Relaxed surfaces of MnGeO3 (R-3)

Miller indices refer to the conventional cell with roughly a = 5.0 Å, c = 14.3 Å. A slab's termination, or an adsorbate's site, needn't be the most stable one. Unless it was free, the lattice is the bulk crystal's, which may come from another functional.

A (0001) slab (6 Ge, 6 Mn and 18 O atoms), relaxed in r2SCAN+U:
30
Lattice="5.0207 0 0 -2.5103 4.348 0 0 0 27.7996" pbc="T T F"
Mn 0 0 7.546
O 3.11 0.02 8.026
O 0.973 1.644 8.026
O 3.448 2.683 8.026
Ge 0 2.899 9
Ge 2.51 1.449 9.139
O -0.902 1.642 10.147
O 1.539 2.746 10.147
O -0.637 4.308 10.147
Mn 0 0 11.076
Mn 0 2.899 11.931
O 3.501 0.154 12.838
O 0.893 1.238 12.838
O 3.136 2.955 12.838
Ge 2.51 1.449 13.762
Ge 0 0 14.039
O 1.617 0.211 14.963
O 4.029 1.295 14.963
O 1.885 2.842 14.963
Mn 0 2.899 15.868
Mn 2.51 1.449 16.724
O 0.637 1.489 17.652
O -1.539 3.052 17.652
O 0.902 4.155 17.652
Ge 0 0 18.661
Ge 0 2.899 18.8
O -0.6 1.429 19.773
O 1.573 3.114 19.773
O -0.973 4.153 19.773
Mn 2.51 1.449 20.254
